Relaxed structures: P63/mmc Nb2GaC(0001) on Pnma LaRhO3(110)

6 cells of Nb2GaC(0001) on 1 of LaRhO3(110), with [1-100] along [001]; the film is strained by +3.8% and +1.8% in the plane and −2.9% along its normal. The learned potential PET-MAD placed the film on the substrate, for up to three pairs of terminations. DFT then relaxed up to 6 Å on each side of the interface, with the rest of the substrate held and the rest of the film rigid, and the same atoms of each slab alone.

The interface (12 C, 12 Ga, 20 La, 24 Nb, 60 O and 20 Rh atoms), relaxed in r2SCAN+rVV10:
148
Lattice="5.5137 0 0 0 9.7387 0 0 0 50.4" pbc="T T F"
O 1.539 5.68 7.698
Rh 0.21 6.913 7.694
O 0.368 8.795 7.863
La 5.509 3.323 8.083
O 4.051 1.091 8.303
O 1.341 1.518 8.29
O 3.324 3.775 8.343
La 2.811 8.91 8.482
O 4.046 6.736 8.583
Rh 0.072 0.422 9.32
Rh 2.7 5.397 9.295
O 1.062 4.32 9.977
La 2.741 2.343 10.172
O 2.105 7.171 10.276
O 1.748 0.129 10.504
O 5.099 2.085 10.49
O 4.41 8.938 10.533
La 5.365 6.788 10.764
O 3.853 4.762 10.939
Rh 0.015 3.713 11.645
Rh 2.739 8.556 11.646
O 1.68 2.713 12.335
La 0.083 0.633 12.517
O 0.537 5.375 12.692
O 3.834 7.25 12.798
O 1.078 8.216 12.797
O 3.294 0.352 12.903
La 2.84 5.094 13.079
O 4.436 3.012 13.257
Rh 2.757 2.023 13.955
Rh 0 6.893 13.955
O 1.078 1.034 14.653
La 2.674 8.691 14.832
O 2.22 3.695 15.007
O 4.436 5.569 15.113
O 1.679 6.535 15.112
O 4.977 8.41 15.218
La 5.431 3.414 15.394
O 3.834 1.332 15.572
Rh 0 0.343 16.27
Rh 2.757 5.212 16.27
O 1.679 9.093 16.968
La 0.083 7.011 17.146
O 0.537 2.014 17.322
O 3.834 3.889 17.428
O 1.078 4.855 17.427
O 3.294 6.73 17.533
La 2.84 1.734 17.708
O 4.436 9.39 17.887
Rh 0 3.532 18.585
Rh 2.757 8.401 18.585
O 1.078 7.412 19.283
La 2.674 5.33 19.461
O 2.22 0.334 19.636
O 4.436 2.209 19.743
O 1.679 3.175 19.741
O 4.977 5.05 19.848
La 5.431 0.053 20.023
O 3.834 7.71 20.202
Rh 2.757 1.852 20.9
Rh 0 6.721 20.9
O 1.679 5.732 21.598
La 0.083 3.65 21.776
O 0.537 8.392 21.951
O 3.834 0.529 22.058
O 1.078 1.495 22.056
O 3.294 3.369 22.163
La 2.84 8.112 22.338
O 4.436 6.03 22.517
Rh 0 0.172 23.215
Rh 2.757 5.041 23.215
O 1.078 4.052 23.912
La 2.674 1.97 24.091
O 2.22 6.712 24.266
O 5.005 1.731 24.415
O 4.436 8.587 24.373
O 1.679 9.553 24.371
La 5.426 6.473 24.697
O 3.813 4.358 24.776
Rh 5.499 3.384 25.525
Rh 2.745 8.271 25.554
La 0.114 0.286 26.309
O 3.252 0.297 26.441
O 1.555 2.514 26.38
O 0.384 5.061 26.554
O 1.054 7.841 26.576
La 2.831 4.656 26.828
O 3.682 6.912 26.991
O 4.482 2.69 27.281
Rh 3.135 1.313 28.123
Rh 5.235 5.925 28.278
O 1.343 0.392 28.459
La 2.192 8.009 28.571
La 0.629 2.708 28.828
O 1.54 5.148 28.837
Rh 3.209 5.63 30.052
O 3.224 2.359 30.774
O 0.592 7.449 30.803
O 0.467 0.887 30.914
O 0.469 3.892 30.933
Nb 5.139 5.665 31.854
Nb 2.35 7.204 31.92
Nb 5.163 8.935 31.943
Nb 2.312 0.842 31.989
Nb 2.355 4.003 31.962
Nb 5.036 2.393 32.067
C 1.438 5.684 33.142
C 4.216 7.273 33.117
C 4.156 0.763 33.217
C 1.431 2.403 33.212
C 4.191 4.085 33.174
C 1.412 8.898 33.165
Nb 0.511 4.057 34.343
Nb 3.292 5.671 34.304
Nb 0.513 7.287 34.33
Nb 3.264 8.895 34.313
Nb 0.489 0.793 34.366
Nb 3.259 2.419 34.364
Ga 2.357 0.796 36.472
Ga 5.114 2.419 36.472
Ga 2.357 4.042 36.472
Ga 5.114 5.665 36.472
Ga 2.357 7.288 36.472
Ga 5.114 8.911 36.472
Nb 0.5 0.797 38.58
Nb 3.257 2.42 38.58
Nb 0.5 4.043 38.58
Nb 3.257 5.666 38.58
Nb 0.5 7.289 38.58
Nb 3.257 8.912 38.58
C 4.173 0.796 39.761
C 1.416 2.419 39.761
C 4.173 4.042 39.761
C 1.416 5.665 39.761
C 4.173 7.289 39.761
C 1.416 8.912 39.761
Nb 2.335 0.796 40.947
Nb 5.091 2.419 40.947
Nb 2.335 4.042 40.947
Nb 5.091 5.665 40.947
Nb 2.335 7.288 40.947
Nb 5.091 8.911 40.947
Ga 0.493 0.795 43.016
Ga 3.25 2.418 43.016
Ga 0.493 4.042 43.016
Ga 3.25 5.665 43.016
Ga 0.493 7.288 43.016
Ga 3.25 8.911 43.016

The strained slab of P63/mmc Nb2GaC(0001) alone (12 C, 12 Ga and 24 Nb atoms), relaxed in r2SCAN+rVV10:
48
Lattice="5.5137 0 0 0 9.7387 0 0 0 24" pbc="T T F"
Nb 2.11 0.755 6.492
Nb 4.867 2.378 6.492
Nb 2.11 4.001 6.492
Nb 4.867 5.624 6.492
Nb 2.11 7.247 6.492
Nb 4.867 8.87 6.492
C 3.948 0.755 7.587
C 1.191 2.378 7.587
C 3.948 4.001 7.587
C 1.191 5.624 7.587
C 3.948 7.247 7.587
C 1.191 8.87 7.587
Nb 0.273 0.755 8.801
Nb 3.03 2.378 8.801
Nb 0.273 4.001 8.801
Nb 3.03 5.624 8.801
Nb 0.273 7.247 8.801
Nb 3.03 8.871 8.801
Ga 2.125 0.755 10.933
Ga 4.882 2.378 10.933
Ga 2.125 4.001 10.933
Ga 4.882 5.624 10.933
Ga 2.125 7.247 10.933
Ga 4.882 8.87 10.933
Nb 0.269 0.756 13.041
Nb 3.025 2.379 13.041
Nb 0.269 4.002 13.041
Nb 3.025 5.625 13.041
Nb 0.269 7.248 13.041
Nb 3.025 8.871 13.041
C 3.941 0.755 14.222
C 1.184 2.378 14.222
C 3.941 4.001 14.222
C 1.184 5.624 14.222
C 3.941 7.247 14.222
C 1.184 8.871 14.222
Nb 2.103 0.755 15.407
Nb 4.859 2.378 15.407
Nb 2.103 4.001 15.407
Nb 4.859 5.624 15.407
Nb 2.103 7.247 15.407
Nb 4.859 8.87 15.407
Ga 0.261 0.754 17.476
Ga 3.018 2.377 17.476
Ga 0.261 4.001 17.476
Ga 3.018 5.624 17.476
Ga 0.261 7.247 17.476
Ga 3.018 8.87 17.476

The interface (12 C, 12 Ga, 20 La, 24 Nb, 60 O and 20 Rh atoms), relaxed in r2SCAN+rVV10:
148
Lattice="5.5137 0 0 0 9.7387 0 0 0 48" pbc="T T F"
O 1.539 5.68 6.84
Rh 0.21 6.913 6.836
O 0.368 8.795 7.005
La 5.509 3.323 7.225
O 4.051 1.091 7.445
O 1.341 1.518 7.432
O 3.324 3.775 7.485
La 2.811 8.91 7.624
O 4.046 6.736 7.725
Rh 2.7 5.397 8.438
Rh 0.072 0.422 8.462
O 1.062 4.32 9.118
La 2.741 2.343 9.314
O 2.105 7.171 9.418
O 1.748 0.129 9.646
O 5.099 2.085 9.632
O 4.41 8.938 9.675
La 5.365 6.788 9.906
O 3.853 4.762 10.081
Rh 0.015 3.713 10.787
Rh 2.739 8.556 10.788
O 1.68 2.713 11.477
La 0.083 0.633 11.659
O 0.537 5.375 11.834
O 3.834 7.25 11.94
O 1.078 8.216 11.939
O 3.294 0.352 12.046
La 2.84 5.094 12.221
O 4.436 3.012 12.399
Rh 2.757 2.023 13.097
Rh 0 6.893 13.097
O 1.078 1.034 13.795
La 2.674 8.691 13.973
O 2.22 3.695 14.149
O 4.436 5.569 14.255
O 1.679 6.535 14.254
O 4.977 8.41 14.36
La 5.431 3.414 14.535
O 3.834 1.332 14.714
Rh 0 0.343 15.412
Rh 2.757 5.212 15.412
O 1.679 9.093 16.11
La 0.083 7.011 16.288
O 0.537 2.014 16.463
O 3.834 3.889 16.57
O 1.078 4.855 16.569
O 3.294 6.73 16.675
La 2.84 1.734 16.85
O 4.436 9.39 17.029
Rh 0 3.532 17.727
Rh 2.757 8.401 17.727
O 1.078 7.412 18.425
La 2.674 5.33 18.603
O 2.22 0.334 18.778
O 4.436 2.209 18.885
O 1.679 3.175 18.883
O 4.977 5.05 18.99
La 5.431 0.053 19.165
O 3.834 7.71 19.344
Rh 2.757 1.852 20.042
Rh 0 6.721 20.042
O 1.679 5.732 20.74
La 0.083 3.65 20.918
O 0.537 8.392 21.093
O 3.834 0.529 21.2
O 1.078 1.495 21.198
O 3.294 3.369 21.305
La 2.84 8.112 21.48
O 4.436 6.03 21.659
Rh 0 0.172 22.357
Rh 2.757 5.041 22.357
O 1.078 4.052 23.054
La 2.674 1.97 23.233
O 2.22 6.712 23.408
O 4.436 8.587 23.515
O 1.679 9.553 23.513
O 4.979 1.668 23.631
La 5.429 6.418 23.818
O 3.821 4.381 23.979
Rh 5.493 3.371 24.614
Rh 2.751 8.226 24.635
O 1.558 2.323 25.411
La 0.082 0.302 25.596
O 3.291 0.027 25.815
O 0.527 4.953 25.834
O 1.061 7.884 25.833
O 3.832 6.935 25.87
O 4.364 2.678 26.12
La 2.868 4.793 26.186
Rh 2.792 1.668 26.956
Rh 0.004 6.537 27.09
La 2.691 8.358 27.652
La 0.137 3.132 27.97
O 2.479 3.295 28.014
O 1.37 0.767 28.064
O 4.174 0.969 28.215
O 4.481 5.261 28.198
O 1.633 6.05 28.182
O 4.933 8.018 28.329
Ga 1.416 1.104 30.044
Ga 1.567 5.484 30.018
Ga 4.228 1.166 30.091
Ga 4.401 5.153 30.106
Rh 2.754 3.258 30.195
Ga 4.554 7.928 30.182
Ga 1.506 8.186 30.42
Nb 0.211 3.163 32.156
Nb 0.2 6.456 32.242
Nb 0.181 9.66 32.255
Nb 2.898 1.569 32.384
Nb 2.922 4.796 32.376
Nb 3 8.031 32.43
C 4.791 1.582 33.46
C 2.006 3.192 33.491
C 4.799 4.778 33.453
C 2.027 6.442 33.529
C 2.029 9.65 33.52
C 4.844 8.052 33.554
Nb 1.094 1.565 34.671
Nb 3.871 3.181 34.665
Nb 1.095 4.8 34.662
Nb 3.897 6.404 34.701
Nb 1.133 8.047 34.698
Nb 3.889 9.696 34.699
Ga 2.977 1.558 36.783
Ga 0.22 3.181 36.783
Ga 2.977 4.804 36.783
Ga 0.22 6.427 36.783
Ga 2.977 8.05 36.783
Ga 0.22 9.673 36.783
Nb 1.127 1.562 38.908
Nb 3.883 3.185 38.908
Nb 1.127 4.809 38.908
Nb 3.883 6.432 38.908
Nb 1.127 8.055 38.908
Nb 3.883 9.678 38.908
C 4.798 1.561 40.053
C 2.041 3.185 40.053
C 4.798 4.808 40.053
C 2.041 6.431 40.053
C 4.798 8.054 40.053
C 2.041 9.677 40.053
Nb 2.959 1.561 41.193
Nb 0.202 3.184 41.193
Nb 2.959 4.807 41.193
Nb 0.202 6.43 41.193
Nb 2.959 8.053 41.193
Nb 0.202 9.676 41.193

The strained slab of P63/mmc Nb2GaC(0001) alone (12 C, 12 Ga and 24 Nb atoms), relaxed in r2SCAN+rVV10:
48
Lattice="5.5137 0 0 0 9.7387 0 0 0 24" pbc="T T F"
Ga 1.11 1.545 6.499
Ga 3.867 3.168 6.499
Ga 1.11 4.791 6.499
Ga 3.867 6.414 6.499
Ga 1.11 8.037 6.499
Ga 3.867 9.66 6.499
Nb 2.933 1.545 8.612
Nb 0.176 3.168 8.612
Nb 2.933 4.792 8.612
Nb 0.176 6.415 8.612
Nb 2.933 8.038 8.612
Nb 0.176 9.661 8.612
C 4.773 1.545 9.799
C 2.016 3.168 9.799
C 4.773 4.792 9.799
C 2.016 6.415 9.799
C 4.773 8.038 9.799
C 2.016 9.661 9.799
Nb 1.098 1.546 10.975
Nb 3.855 3.169 10.975
Nb 1.098 4.792 10.975
Nb 3.855 6.415 10.975
Nb 1.098 8.038 10.975
Nb 3.855 9.661 10.975
Ga 2.958 1.544 13.068
Ga 0.201 3.167 13.068
Ga 2.958 4.79 13.068
Ga 0.201 6.413 13.068
Ga 2.958 8.037 13.068
Ga 0.201 9.66 13.068
Nb 1.107 1.549 15.193
Nb 3.864 3.172 15.193
Nb 1.107 4.795 15.193
Nb 3.864 6.418 15.193
Nb 1.107 8.041 15.193
Nb 3.864 9.664 15.193
C 4.779 1.548 16.338
C 2.022 3.171 16.338
C 4.779 4.794 16.338
C 2.022 6.417 16.338
C 4.779 8.04 16.338
C 2.022 9.663 16.338
Nb 2.939 1.547 17.478
Nb 0.183 3.17 17.478
Nb 2.939 4.793 17.478
Nb 0.183 6.416 17.478
Nb 2.939 8.04 17.478
Nb 0.183 9.663 17.478
